Relaxed structures from a DFT study of the reaction O-H* + ZnMe2 → O-ZnMe* + CH4 (first ligand exchange) on hydroxylated β-Ga2O3(010), with 5.8 terminal OH and 5.8 bridging OH per nm²

They can include metastable forms and reference structures, such as a clean host or a free molecule. Learned potentials proposed many of the starting structures, and made any amorphous part.

A slab (C2Ga48H38O88Zn), relaxed in r2SCAN+rVV10 with the first 64 atoms held:
177
Lattice="11.595 0 0 -2.9132 11.8541 0 0 0 27.5" pbc="T T F"
H 0.086 2.013 6
H 5.876 2.017 6.003
H 3.481 5.823 6.08
H 9.279 5.826 6.08
H 0.776 6.104 6.14
H 6.575 6.106 6.142
H 3.143 9.469 6.338
H 8.938 9.467 6.337
O 2.661 6.245 6.365
O 8.458 6.245 6.366
O -0.102 5.953 6.536
O 5.697 5.956 6.537
O 2.764 10.25 6.752
O 8.56 10.249 6.751
O -0.211 1.915 6.909
O 5.583 1.913 6.912
H -0.789 7.461 7.334
H 5.008 7.463 7.335
H 4.661 0.448 7.402
H 10.461 0.448 7.402
H -1.98 11.414 7.382
H 3.818 11.414 7.382
H 4.384 3.201 7.571
H 10.173 3.206 7.567
Ga 0.117 4.928 8.009
Ga 5.914 4.929 8.009
Ga 2.827 6.977 7.999
Ga 8.624 6.977 8
O 1.466 0.061 8.066
O 7.263 0.061 8.067
O -1.32 7.886 8.054
O 4.477 7.888 8.054
O 1.3 11.826 8.139
O 7.098 11.827 8.137
O 1.547 3.789 8.156
O 7.344 3.789 8.156
O 4.306 3.982 8.152
O 10.102 3.982 8.155
O 1.374 8.075 8.207
O 7.172 8.075 8.207
Ga 1.709 9.922 8.244
Ga 7.506 9.922 8.243
Ga 1.116 1.959 8.26
Ga 6.912 1.959 8.261
Ga 2.921 4.041 9.534
Ga 8.717 4.042 9.535
Ga 4.236 1.048 9.645
Ga 10.034 1.049 9.644
O 2.686 2.036 9.598
O 8.483 2.036 9.598
O 0.06 5.902 9.586
O 5.857 5.903 9.587
O 2.857 5.961 9.554
O 8.654 5.961 9.555
Ga -0.029 7.827 9.558
Ga 5.768 7.827 9.558
O 0.17 9.835 9.603
O 5.967 9.835 9.604
Ga -1.381 10.825 9.586
Ga 4.416 10.825 9.586
O 2.834 9.941 9.747
O 8.632 9.941 9.747
O 0.026 1.931 9.768
O 5.823 1.93 9.769
O 4.15 3.979 11.047
O 9.948 3.98 11.048
O -1.293 7.877 11.041
O 4.505 7.881 11.043
O 1.542 3.846 11.133
O 7.341 3.851 11.134
Ga -0.033 4.837 11.068
Ga 5.761 4.839 11.069
Ga 2.899 7.001 11.076
Ga 8.694 7.001 11.077
O 1.33 8.01 11.139
O 7.128 8.015 11.141
O 4.278 0.045 11.186
O 10.071 0.048 11.188
Ga 1.33 1.868 11.22
Ga 7.129 1.872 11.216
Ga 1.547 9.988 11.212
Ga 7.35 9.992 11.213
O -1.4 11.813 11.157
O 4.396 11.818 11.151
Ga 2.986 4.041 12.564
Ga 8.785 4.047 12.564
O 0.049 5.897 12.571
O 5.849 5.904 12.569
O 2.819 5.958 12.595
O 8.61 5.963 12.601
Ga -0.126 7.814 12.567
Ga 5.67 7.819 12.571
O 0.092 9.796 12.648
Ga 4.356 1.062 12.728
Ga 10.151 1.062 12.733
O 0.174 1.917 12.744
O 5.966 1.934 12.734
O 2.779 2.056 12.657
O 8.575 2.063 12.66
O 5.887 9.801 12.653
O 2.708 9.935 12.743
O 8.504 9.945 12.747
Ga -1.475 10.812 12.714
Ga 4.317 10.81 12.697
O 4.301 4.002 13.998
O 10.087 4 14.006
O -1.41 7.841 14.024
O 4.381 7.846 14.026
Ga 0.085 4.88 14.085
Ga 5.881 4.9 14.09
Ga 2.804 6.944 14.149
Ga 8.594 6.966 14.146
O 4.272 0.027 14.246
Ga 7.204 1.906 14.241
O 1.645 3.905 14.163
O 7.434 3.907 14.179
O 1.254 7.94 14.167
O 7.038 7.955 14.165
Ga 1.448 9.953 14.233
Ga 7.237 9.955 14.234
O 4.359 11.838 14.234
O 10.058 0.031 14.257
Ga 1.422 1.896 14.256
O -1.432 11.825 14.267
Ga 3.228 3.99 15.523
Ga 9.008 3.995 15.524
Ga -0.287 7.839 15.533
Ga 5.478 7.856 15.549
O 0.03 1.982 15.632
O 2.794 2.164 15.635
O 8.577 2.155 15.649
O 0.115 5.94 15.604
O 5.92 5.968 15.601
O 0.048 9.687 15.578
O 5.829 9.7 15.616
O 5.836 1.952 15.668
O 2.871 5.87 15.685
O 8.661 5.89 15.681
O 2.758 9.905 15.744
O 8.536 9.874 15.725
Ga 4.219 1.014 15.813
Ga 10.029 1.028 15.818
Ga -1.407 10.78 15.801
Ga 4.392 10.822 15.78
H -0.02 2.748 16.232
H 5.677 2.79 16.165
H -0.336 5.458 16.337
H 5.494 5.479 16.343
H 3.402 6.385 16.375
H 9.188 6.396 16.367
H 2.214 10.274 16.478
H 8.016 10.281 16.457
O 4.607 4.023 16.819
O 10.329 4.033 16.873
H 7.328 0.926 17.028
O -1.334 7.505 17.025
O 4.422 7.472 17.017
O 10.295 0.007 17.287
O 1.406 11.791 17.261
O 4.538 11.851 17.273
O -1.27 11.487 17.447
H -1.656 8.277 17.498
H 4.057 8.187 17.552
H 0.501 11.666 17.619
H 0.815 0.034 17.743
H 4.426 3.801 17.738
H 6.517 11.696 17.695
H 10.032 4.052 17.787
H 2.486 9.273 18.498
H 6.284 2.409 18.594
Zn 2.981 11.754 18.986
H 4.159 9.508 19.074
C 3.115 9.814 19.217
C 5.782 1.816 19.369
H 4.727 2.116 19.384
H 2.824 9.457 20.207
H 6.211 2.115 20.328

A slab (C2Ga48H38O88Zn), relaxed in r2SCAN+rVV10 with the first 64 atoms held:
177
Lattice="11.595 0 0 -2.9132 11.8541 0 0 0 27.5" pbc="T T F"
H 0.086 2.013 6
H 5.876 2.017 6.003
H 3.481 5.823 6.08
H 9.279 5.826 6.08
H 0.776 6.104 6.14
H 6.575 6.106 6.142
H 3.143 9.469 6.338
H 8.938 9.467 6.337
O 2.661 6.245 6.365
O 8.458 6.245 6.366
O -0.102 5.953 6.536
O 5.697 5.956 6.537
O 2.764 10.25 6.752
O 8.56 10.249 6.751
O -0.211 1.915 6.909
O 5.583 1.913 6.912
H -0.789 7.461 7.334
H 5.008 7.463 7.335
H 4.661 0.448 7.402
H 10.461 0.448 7.402
H -1.98 11.414 7.382
H 3.818 11.414 7.382
H 4.384 3.201 7.571
H 10.173 3.206 7.567
Ga 0.117 4.928 8.009
Ga 5.914 4.929 8.009
Ga 2.827 6.977 7.999
Ga 8.624 6.977 8
O 1.466 0.061 8.066
O 7.263 0.061 8.067
O -1.32 7.886 8.054
O 4.477 7.888 8.054
O 1.3 11.826 8.139
O 7.098 11.827 8.137
O 1.547 3.789 8.156
O 7.344 3.789 8.156
O 4.306 3.982 8.152
O 10.102 3.982 8.155
O 1.374 8.075 8.207
O 7.172 8.075 8.207
Ga 1.709 9.922 8.244
Ga 7.506 9.922 8.243
Ga 1.116 1.959 8.26
Ga 6.912 1.959 8.261
Ga 2.921 4.041 9.534
Ga 8.717 4.042 9.535
Ga 4.236 1.048 9.645
Ga 10.034 1.049 9.644
O 2.686 2.036 9.598
O 8.483 2.036 9.598
O 0.06 5.902 9.586
O 5.857 5.903 9.587
O 2.857 5.961 9.554
O 8.654 5.961 9.555
Ga -0.029 7.827 9.558
Ga 5.768 7.827 9.558
O 0.17 9.835 9.603
O 5.967 9.835 9.604
Ga -1.381 10.825 9.586
Ga 4.416 10.825 9.586
O 2.834 9.941 9.747
O 8.632 9.941 9.747
O 0.026 1.931 9.768
O 5.823 1.93 9.769
O 4.15 3.979 11.047
O 9.948 3.981 11.048
O -1.293 7.877 11.042
O 4.506 7.88 11.043
O 1.542 3.846 11.132
O 7.341 3.851 11.134
Ga -0.033 4.837 11.068
Ga 5.762 4.839 11.069
Ga 2.899 7.001 11.076
Ga 8.694 7.001 11.077
O 1.33 8.01 11.139
O 7.128 8.015 11.141
O 4.277 0.045 11.186
O 10.071 0.048 11.188
Ga 1.33 1.868 11.22
Ga 7.129 1.872 11.216
Ga 1.546 9.989 11.212
Ga 7.35 9.992 11.214
O -1.4 11.813 11.157
O 4.396 11.818 11.151
Ga 2.987 4.041 12.564
Ga 8.786 4.047 12.563
O 0.048 5.897 12.571
O 5.848 5.904 12.569
O 2.819 5.958 12.596
O 8.61 5.963 12.6
Ga -0.126 7.814 12.567
Ga 5.67 7.819 12.572
O 0.092 9.796 12.648
Ga 4.356 1.063 12.727
Ga 10.151 1.062 12.734
O 0.174 1.917 12.744
O 5.966 1.934 12.733
O 2.779 2.056 12.657
O 8.575 2.063 12.659
O 5.887 9.801 12.653
O 2.707 9.934 12.743
O 8.505 9.945 12.747
Ga -1.475 10.812 12.714
Ga 4.316 10.81 12.697
O 4.3 4.003 13.999
O 10.086 4 14.006
O -1.41 7.841 14.024
O 4.381 7.846 14.026
Ga 0.084 4.88 14.086
Ga 5.881 4.9 14.09
Ga 8.594 6.966 14.146
O 4.271 0.028 14.245
Ga 7.205 1.905 14.24
O 1.645 3.905 14.164
O 7.434 3.907 14.178
Ga 2.803 6.944 14.15
O 1.254 7.939 14.167
O 7.038 7.955 14.165
Ga 1.448 9.953 14.233
Ga 7.236 9.955 14.234
O 4.358 11.838 14.232
O 10.058 0.03 14.257
Ga 1.422 1.896 14.256
O -1.432 11.825 14.267
Ga 3.228 3.991 15.524
Ga 9.007 3.995 15.524
Ga -0.288 7.84 15.533
O 0.029 1.982 15.631
O 2.794 2.164 15.636
O 8.577 2.155 15.646
O 0.113 5.94 15.605
O 5.919 5.967 15.602
Ga 5.478 7.855 15.55
O 0.047 9.687 15.577
O 5.829 9.699 15.617
O 5.836 1.952 15.666
O 2.87 5.871 15.686
O 8.66 5.89 15.68
O 2.758 9.906 15.744
O 8.536 9.874 15.725
Ga 4.218 1.015 15.813
Ga 10.028 1.028 15.819
Ga -1.407 10.781 15.802
Ga 4.391 10.821 15.779
H -0.018 2.746 16.234
H 5.68 2.789 16.165
H -0.338 5.459 16.338
H 5.492 5.477 16.344
H 3.401 6.387 16.376
H 9.186 6.396 16.367
H 2.214 10.277 16.479
H 8.016 10.281 16.457
O 4.607 4.024 16.821
O 10.323 4.033 16.876
H 7.332 0.931 17.018
O -1.337 7.506 17.024
O 4.42 7.472 17.017
O 7.453 0.003 17.268
O 10.296 0.008 17.288
O 1.407 11.791 17.259
O -1.271 11.489 17.447
H -1.659 8.278 17.497
H 4.063 8.186 17.558
H 0.505 11.666 17.62
H 0.812 0.032 17.743
H 4.425 3.805 17.741
H 6.519 11.698 17.697
H 10.023 4.048 17.789
H 2.498 9.284 18.502
H 6.307 2.423 18.596
Zn 2.992 11.768 18.985
H 4.176 9.525 19.057
C 3.133 9.828 19.214
C 5.793 1.832 19.365
H 4.74 2.142 19.372
H 2.856 9.469 20.207
H 6.217 2.129 20.328

A slab (C2Ga48H38O88Zn), relaxed in r2SCAN+rVV10 with the first 64 atoms held:
177
Lattice="11.595 0 0 -2.9132 11.8541 0 0 0 27.5" pbc="T T F"
H 0.086 2.013 6
H 5.876 2.017 6.003
H 3.481 5.823 6.08
H 9.279 5.826 6.08
H 0.776 6.104 6.14
H 6.575 6.106 6.142
H 3.143 9.469 6.338
H 8.938 9.467 6.337
O 2.661 6.245 6.365
O 8.458 6.245 6.366
O -0.102 5.953 6.536
O 5.697 5.956 6.537
O 2.764 10.25 6.752
O 8.56 10.249 6.751
O -0.211 1.915 6.909
O 5.583 1.913 6.912
H -0.789 7.461 7.334
H 5.008 7.463 7.335
H 4.661 0.448 7.402
H 10.461 0.448 7.402
H -1.98 11.414 7.382
H 3.818 11.414 7.382
H 4.384 3.201 7.571
H 10.173 3.206 7.567
Ga 0.117 4.928 8.009
Ga 5.914 4.929 8.009
Ga 2.827 6.977 7.999
Ga 8.624 6.977 8
O 1.466 0.061 8.066
O 7.263 0.061 8.067
O -1.32 7.886 8.054
O 4.477 7.888 8.054
O 1.3 11.826 8.139
O 7.098 11.827 8.137
O 1.547 3.789 8.156
O 7.344 3.789 8.156
O 4.306 3.982 8.152
O 10.102 3.982 8.155
O 1.374 8.075 8.207
O 7.172 8.075 8.207
Ga 1.709 9.922 8.244
Ga 7.506 9.922 8.243
Ga 1.116 1.959 8.26
Ga 6.912 1.959 8.261
Ga 2.921 4.041 9.534
Ga 8.717 4.042 9.535
Ga 4.236 1.048 9.645
Ga 10.034 1.049 9.644
O 2.686 2.036 9.598
O 8.483 2.036 9.598
O 0.06 5.902 9.586
O 5.857 5.903 9.587
O 2.857 5.961 9.554
O 8.654 5.961 9.555
Ga -0.029 7.827 9.558
Ga 5.768 7.827 9.558
O 0.17 9.835 9.603
O 5.967 9.835 9.604
Ga -1.381 10.825 9.586
Ga 4.416 10.825 9.586
O 2.834 9.941 9.747
O 8.632 9.941 9.747
O 0.026 1.931 9.768
O 5.823 1.93 9.769
O -1.291 7.881 11.04
O 4.508 7.874 11.046
O 1.543 3.851 11.139
O 7.338 3.85 11.131
O 4.147 3.982 11.06
O 9.945 3.98 11.052
Ga -0.036 4.837 11.07
Ga 5.76 4.843 11.074
Ga 2.899 6.997 11.074
Ga 8.698 7.004 11.07
O 1.331 8.009 11.135
O 7.128 8.01 11.14
O 4.278 0.046 11.186
O 10.073 0.049 11.187
Ga 1.33 1.873 11.221
Ga 7.125 1.874 11.216
Ga 1.548 9.988 11.208
Ga 7.346 9.992 11.213
O -1.4 11.817 11.154
O 4.391 11.818 11.153
O 8.573 2.057 12.65
Ga 2.984 4.043 12.583
Ga 8.78 4.049 12.569
O 0.045 5.896 12.575
O 5.83 5.887 12.59
O 2.821 5.964 12.6
O 8.606 5.966 12.589
Ga -0.123 7.815 12.565
Ga 5.681 7.812 12.569
O 0.093 9.803 12.641
O 5.894 9.8 12.641
Ga 4.348 1.065 12.725
Ga 10.155 1.067 12.729
O 0.175 1.925 12.747
O 5.959 1.941 12.743
O 2.773 2.061 12.653
O 2.711 9.926 12.737
O 8.506 9.947 12.742
Ga -1.477 10.812 12.707
Ga 4.322 10.799 12.696
O 10.073 4.008 14.019
O -1.413 7.853 14.015
O 4.406 7.868 14.035
O 4.256 3.982 14.061
Ga 5.857 4.831 14.091
Ga 0.065 4.891 14.099
Ga 2.813 6.994 14.124
Ga 8.596 6.966 14.129
O 1.24 7.95 14.145
O 4.291 0.029 14.245
Ga 7.224 1.889 14.224
O 1.62 3.907 14.197
O 7.44 3.9 14.155
O 7.057 7.978 14.162
Ga 1.439 9.956 14.217
Ga 7.249 9.977 14.233
O 4.372 11.819 14.236
O 10.068 0.043 14.254
Ga 1.416 1.883 14.261
O -1.431 11.817 14.259
Ga 8.981 3.999 15.542
O 5.885 5.954 15.543
Ga -0.301 7.852 15.53
Ga 5.539 7.864 15.529
O 2.806 2.126 15.595
O 8.57 2.155 15.629
Ga 3.129 4.009 15.567
O 2.875 5.941 15.643
O 0.107 5.959 15.615
O 0.053 9.697 15.588
O 5.841 9.719 15.6
O 0.032 1.959 15.661
O 5.874 2.008 15.684
O 8.642 5.904 15.665
O 2.753 9.849 15.72
O 8.54 9.912 15.747
Ga 4.255 1.039 15.801
Ga 10.009 1.033 15.822
Ga -1.394 10.805 15.813
Ga 4.378 10.803 15.787
H -0.035 2.744 16.236
H -0.346 5.474 16.345
H 9.174 6.412 16.35
H 6.116 5.578 16.415
H 3.39 6.374 16.362
H 2.208 10.218 16.449
H 6.415 1.818 16.469
H 8.004 10.322 16.468
O 10.319 4.041 16.869
O -1.373 7.524 17.009
O 4.658 7.462 17.118
H 6.854 4.085 17.223
O 4.463 0.033 17.291
O 3.813 4.114 17.279
O 4.418 11.735 17.335
O 7.284 11.846 17.284
H -1.739 8.299 17.442
O -1.205 11.532 17.445
H 0.907 0.128 17.739
H 4.385 8.188 17.686
H 0.668 11.728 17.676
H 6.42 11.72 17.707
H 3.535 11.757 17.735
H 3.603 3.326 17.791
H 9.998 4.071 17.775
C 6.827 4.737 18.11
H 7.642 5.463 18.052
Zn 5.038 5.475 18.597
H 7.05 4.075 18.955
H 2.8 6.409 19.336
C 3.721 6.14 19.861
H 4.071 7.026 20.398
H 3.457 5.394 20.615

A slab (C2Ga48H38O88Zn), relaxed in r2SCAN+rVV10 with the first 64 atoms held:
177
Lattice="11.595 0 0 -2.9132 11.8541 0 0 0 27.5" pbc="T T F"
H 0.086 2.013 6
H 5.876 2.017 6.003
H 3.481 5.823 6.08
H 9.279 5.826 6.08
H 0.776 6.104 6.14
H 6.575 6.106 6.142
H 3.143 9.469 6.338
H 8.938 9.467 6.337
O 2.661 6.245 6.366
O 8.458 6.245 6.366
O -0.102 5.953 6.536
O 5.697 5.956 6.538
O 2.764 10.25 6.752
O 8.56 10.249 6.75
O -0.211 1.915 6.909
O 5.583 1.913 6.912
H -0.789 7.461 7.334
H 5.008 7.463 7.335
H 4.661 0.448 7.402
H 10.461 0.448 7.402
H -1.98 11.414 7.382
H 3.818 11.414 7.382
H 4.384 3.201 7.571
H 10.173 3.206 7.567
Ga 0.117 4.928 8.009
Ga 5.914 4.929 8.009
Ga 2.827 6.977 7.999
Ga 8.624 6.977 8
O 1.466 0.061 8.066
O 7.262 0.062 8.067
O -1.32 7.886 8.054
O 4.476 7.888 8.054
O 1.3 11.826 8.138
O 7.098 11.827 8.137
O 1.547 3.789 8.156
O 7.344 3.789 8.156
O 4.306 3.982 8.152
O 10.102 3.982 8.155
O 1.374 8.075 8.206
O 7.172 8.075 8.206
Ga 1.709 9.922 8.244
Ga 7.506 9.922 8.244
Ga 1.116 1.959 8.26
Ga 6.912 1.959 8.261
Ga 2.921 4.041 9.534
Ga 8.717 4.042 9.535
Ga 4.236 1.048 9.644
Ga 10.034 1.049 9.644
O 2.686 2.036 9.598
O 8.483 2.036 9.598
O 0.06 5.902 9.586
O 5.857 5.903 9.587
O 2.857 5.961 9.554
O 8.654 5.961 9.554
Ga -0.03 7.827 9.558
Ga 5.768 7.827 9.558
O 0.17 9.834 9.603
O 5.967 9.835 9.604
Ga -1.381 10.825 9.586
Ga 4.416 10.825 9.586
O 2.834 9.941 9.747
O 8.632 9.941 9.747
O 0.026 1.931 9.768
O 5.823 1.93 9.769
O 4.15 3.979 11.047
O 9.948 3.98 11.048
O -1.293 7.877 11.041
O 4.505 7.88 11.043
O 1.543 3.845 11.133
O 7.341 3.85 11.134
Ga -0.033 4.837 11.068
Ga 5.761 4.838 11.07
Ga 2.899 7.001 11.077
Ga 8.694 7 11.077
O 1.329 8.011 11.139
O 7.128 8.015 11.14
O 4.277 0.045 11.186
O 10.071 0.048 11.189
Ga 1.33 1.867 11.22
Ga 7.129 1.872 11.216
Ga 1.547 9.988 11.212
Ga 7.35 9.991 11.214
O -1.399 11.813 11.157
O 4.397 11.818 11.151
Ga 2.986 4.041 12.564
Ga 8.786 4.046 12.563
O 0.049 5.897 12.571
O 5.848 5.904 12.569
O 2.818 5.958 12.596
O 8.61 5.962 12.6
Ga -0.126 7.814 12.567
Ga 5.67 7.819 12.572
O 0.092 9.796 12.648
Ga 4.356 1.063 12.728
Ga 10.151 1.062 12.734
O 0.174 1.917 12.744
O 5.966 1.934 12.734
O 2.779 2.056 12.657
O 8.575 2.063 12.659
O 5.887 9.801 12.653
O 2.708 9.934 12.743
O 8.505 9.945 12.747
Ga -1.475 10.812 12.715
Ga 4.317 10.809 12.696
O 4.3 4.003 13.998
O 10.087 4 14.006
O -1.41 7.841 14.023
O 4.381 7.846 14.026
Ga 0.084 4.88 14.086
Ga 5.881 4.9 14.091
Ga 8.594 6.965 14.146
O 4.271 0.027 14.245
Ga 7.204 1.905 14.241
O 1.644 3.905 14.163
O 7.434 3.907 14.179
Ga 2.803 6.943 14.15
O 1.254 7.94 14.167
O 7.039 7.955 14.164
Ga 1.448 9.953 14.233
Ga 7.238 9.954 14.235
O 4.36 11.838 14.232
O 10.058 0.03 14.257
Ga 1.421 1.896 14.257
O -1.432 11.826 14.268
Ga 3.229 3.991 15.524
Ga 9.007 3.995 15.524
Ga -0.288 7.839 15.532
O 0.029 1.982 15.633
O 2.794 2.164 15.636
O 8.577 2.155 15.648
O 0.114 5.941 15.605
O 5.92 5.968 15.602
Ga 5.477 7.855 15.55
O 0.047 9.687 15.578
O 5.829 9.698 15.616
O 5.835 1.952 15.665
O 2.871 5.87 15.686
O 8.661 5.889 15.68
O 2.758 9.906 15.744
O 8.536 9.876 15.728
Ga 4.218 1.013 15.813
Ga 10.028 1.026 15.818
Ga -1.407 10.782 15.803
Ga 4.392 10.821 15.779
H -0.024 2.749 16.232
H 5.678 2.79 16.164
H -0.337 5.459 16.338
H 5.494 5.478 16.345
H 3.401 6.387 16.376
H 9.188 6.396 16.366
H 2.215 10.277 16.479
H 8.015 10.287 16.457
O 4.607 4.025 16.82
O 10.327 4.033 16.874
H 7.331 0.927 17.027
O -1.339 7.504 17.022
O 4.418 7.472 17.017
O 10.297 0.003 17.285
O 1.41 11.791 17.261
O 4.542 11.852 17.27
O -1.268 11.493 17.447
H -1.668 8.276 17.492
H 4.055 8.188 17.552
H 0.507 11.664 17.621
H 0.817 0.037 17.744
H 4.425 3.799 17.739
H 6.519 11.694 17.695
H 10.03 4.045 17.788
H 2.507 9.277 18.492
H 6.254 2.415 18.564
Zn 2.992 11.759 18.986
H 4.174 9.513 19.082
C 3.129 9.82 19.216
C 5.798 1.822 19.368
H 4.745 2.122 19.442
H 2.829 9.46 20.203
H 6.281 2.128 20.299

A slab (CGa48H34O88Zn), relaxed in r2SCAN+rVV10 with the first 64 atoms held:
172
Lattice="11.595 0 0 -2.9132 11.8541 0 0 0 27.5" pbc="T T F"
H 0.086 2.013 6
H 5.876 2.017 6.003
H 3.481 5.823 6.08
H 9.279 5.826 6.08
H 0.776 6.104 6.14
H 6.575 6.106 6.142
H 3.143 9.469 6.338
H 8.938 9.467 6.337
O 2.661 6.245 6.365
O 8.458 6.245 6.366
O -0.102 5.953 6.536
O 5.697 5.956 6.537
O 2.764 10.25 6.752
O 8.56 10.249 6.751
O -0.211 1.915 6.909
O 5.583 1.913 6.912
H -0.789 7.461 7.334
H 5.008 7.463 7.335
H 4.661 0.448 7.402
H 10.461 0.448 7.402
H -1.98 11.414 7.382
H 3.818 11.414 7.382
H 4.384 3.201 7.571
H 10.173 3.206 7.567
Ga 0.117 4.928 8.009
Ga 5.914 4.929 8.009
Ga 2.827 6.977 7.999
Ga 8.624 6.977 8
O 1.466 0.061 8.066
O 7.263 0.061 8.067
O -1.32 7.886 8.054
O 4.477 7.888 8.054
O 1.3 11.826 8.139
O 7.098 11.827 8.137
O 1.547 3.789 8.156
O 7.344 3.789 8.156
O 4.306 3.982 8.152
O 10.102 3.982 8.155
O 1.374 8.075 8.207
O 7.172 8.075 8.207
Ga 1.709 9.922 8.244
Ga 7.506 9.922 8.243
Ga 1.116 1.959 8.26
Ga 6.912 1.959 8.261
Ga 2.921 4.041 9.534
Ga 8.717 4.042 9.535
Ga 4.236 1.048 9.645
Ga 10.034 1.049 9.644
O 2.686 2.036 9.598
O 8.483 2.036 9.598
O 0.06 5.902 9.586
O 5.857 5.903 9.587
O 2.857 5.961 9.554
O 8.654 5.961 9.555
Ga -0.029 7.827 9.558
Ga 5.768 7.827 9.558
O 0.17 9.835 9.603
O 5.967 9.835 9.604
Ga -1.381 10.825 9.586
Ga 4.416 10.825 9.586
O 2.834 9.941 9.747
O 8.632 9.941 9.747
O 0.026 1.931 9.768
O 5.823 1.93 9.769
O -1.291 7.881 11.042
O 4.509 7.881 11.047
O 7.338 3.848 11.13
O 1.543 3.854 11.136
O 4.151 3.986 11.053
O 9.951 3.975 11.051
Ga -0.036 4.846 11.079
Ga 5.765 4.847 11.081
Ga 2.901 7.005 11.069
Ga 8.694 7.004 11.069
O 1.327 8.009 11.142
O 7.126 8.014 11.138
O 4.27 0.043 11.184
O 10.076 0.048 11.185
Ga 1.329 1.878 11.215
Ga 7.127 1.872 11.218
Ga 1.547 9.986 11.208
Ga 7.342 9.99 11.208
O -1.403 11.82 11.151
O 4.393 11.816 11.152
O 8.574 2.049 12.647
Ga 8.782 4.045 12.566
Ga 2.99 4.057 12.572
O 0.038 5.889 12.599
O 5.842 5.899 12.593
O 2.818 5.974 12.593
O 8.625 5.962 12.578
Ga -0.136 7.81 12.572
Ga 5.675 7.816 12.578
O 0.089 9.802 12.645
O 5.888 9.809 12.643
Ga 4.35 1.062 12.721
Ga 10.156 1.067 12.723
O 0.175 1.934 12.748
O 5.967 1.91 12.748
O 2.777 2.062 12.65
O 2.701 9.938 12.742
O 8.5 9.943 12.741
Ga -1.483 10.809 12.697
Ga 4.314 10.811 12.704
O 4.285 3.997 14.021
O 10.08 3.951 14.03
O -1.419 7.876 14.031
O 4.384 7.874 14.037
O 7.408 3.871 14.128
Ga 0.059 4.853 14.114
Ga 5.873 4.885 14.122
Ga 2.798 6.99 14.124
Ga 8.589 6.966 14.13
O 4.272 0.041 14.249
Ga 1.446 1.902 14.229
Ga 7.228 1.885 14.237
O 1.643 3.912 14.169
O 1.224 7.95 14.165
O 7.022 7.958 14.153
Ga 1.422 9.97 14.218
Ga 7.226 9.966 14.218
O -1.416 11.827 14.241
O 10.094 0.051 14.257
O 4.394 11.813 14.256
Ga 3.187 4.025 15.543
Ga 8.916 4.062 15.506
Ga -0.289 7.838 15.521
Ga 5.503 7.845 15.546
O 2.825 2.163 15.621
O 8.621 2.19 15.632
O 0.049 5.922 15.633
O 2.81 5.934 15.649
O 8.619 5.908 15.579
O 0.037 9.705 15.608
O 5.861 9.711 15.606
O 0.113 2.01 15.723
O 5.864 5.928 15.653
O 2.734 9.879 15.695
O 8.544 9.859 15.718
Ga 4.261 1.036 15.81
Ga 10.064 1.078 15.798
O 5.916 1.947 15.753
Ga -1.421 10.799 15.78
Ga 4.384 10.767 15.8
H 5.327 5.442 16.342
H -0.436 5.495 16.368
H 3.308 6.421 16.358
H 6.474 1.549 16.458
H 0.666 1.725 16.473
H 2.198 10.165 16.46
H 7.994 10.204 16.45
O 4.258 4.313 17.03
O 4.358 7.715 17.002
O 9.786 4.445 17.17
O -1.149 7.622 17.177
O 4.378 0.032 17.312
O 10.214 0.07 17.3
O -1.412 11.748 17.326
O 4.383 11.836 17.274
H 4.697 3.527 17.365
Zn 8.812 6.383 17.458
H -1.158 8.406 17.732
H -2.292 11.737 17.732
H 0.582 11.791 17.704
H 6.422 11.799 17.69
H 9.912 3.746 17.818
H 4.795 7.417 17.806
H 3.577 11.692 17.79
H 7.089 7.844 18.622
C 7.518 6.857 18.828
H 6.7 6.131 18.857
H 7.955 6.901 19.827
